Relaxed structures: Fm-3m DyH2(111) on P-3m1 CaO2H2(0001)

1 cell of DyH2(111) on 1 of CaO2H2(0001), with [01-1] along [11-20]; the film is strained by −2.2% and −2.2% in the plane and +0.9% along its normal. The learned potential PET-MAD placed the film on the substrate, for up to three pairs of terminations. DFT then relaxed up to 6 Å on each side of the interface, with the rest of the substrate held and the rest of the film rigid, and the same atoms of each slab alone.

The interface (4 Ca, 4 Dy, 16 H and 8 O atoms), relaxed in r2SCAN+rVV10:
32
Lattice="3.5726 0 0 -1.7863 3.094 0 0 0 44.8" pbc="T T F"
H 1.794 1.021 7.272
O 1.79 1.023 8.23
Ca -1.781 3.085 9.363
O 0.005 2.055 10.513
H 0 2.052 11.474
H 1.784 1.031 12.054
O 1.786 1.031 13.016
Ca 0 0 14.165
O 0 2.063 15.314
H 0 2.063 16.281
H 1.786 1.031 16.778
O 1.786 1.031 17.745
Ca 0 0 18.894
O 0 2.063 20.043
H 0.007 2.075 21.006
H 1.793 1.065 21.559
O 1.787 1.063 22.523
Ca 0.007 0.036 23.656
O 0.047 2.123 24.831
H -0.591 1.754 25.49
H 2.276 1.35 26.742
Dy 0.501 2.387 27.568
H 0.5 0.324 28.244
H 0.5 2.392 29.736
Dy 0.499 0.329 30.507
H 2.286 1.361 31.298
H 0.484 0.339 32.727
Dy 2.272 1.369 33.505
H 0.484 2.401 34.316
H 2.271 1.366 35.779
Dy 0.487 2.401 36.507
H 0.482 0.342 37.472

The slab of P-3m1 CaO2H2(0001) alone (4 Ca, 8 H and 8 O atoms), relaxed in r2SCAN+rVV10:
20
Lattice="3.5726 0 0 -1.7863 3.094 0 0 0 32" pbc="T T F"
H 1.794 1.021 6.742
O 1.79 1.023 7.7
Ca -1.781 3.085 8.833
O 0.005 2.055 9.984
H 0 2.052 10.945
H 1.784 1.031 11.525
O 1.786 1.031 12.486
Ca 0 0 13.635
O 0 2.063 14.784
H 0 2.063 15.751
H 1.786 1.031 16.248
O 1.786 1.031 17.215
Ca 0 0 18.365
O 0 2.063 19.514
H -0.003 2.062 20.477
H 1.778 1.039 21.044
O 1.78 1.042 22.008
Ca -0.006 0.01 23.15
O -0.006 2.073 24.285
H -0.013 2.071 25.244

The strained slab of Fm-3m DyH2(111) alone (4 Dy and 8 H atoms), relaxed in r2SCAN+rVV10:
12
Lattice="3.5726 0 0 -1.7863 3.094 0 0 0 24" pbc="T T F"
H 2.287 1.358 6.607
Dy 0.502 2.388 7.585
H 0.502 0.326 8.251
H 0.503 2.388 9.727
Dy 0.504 0.324 10.507
H 2.292 1.355 11.298
H 0.498 0.329 12.729
Dy 2.285 1.359 13.508
H 0.498 2.391 14.319
H 2.284 1.356 15.781
Dy 0.501 2.391 16.509
H 0.495 0.332 17.474
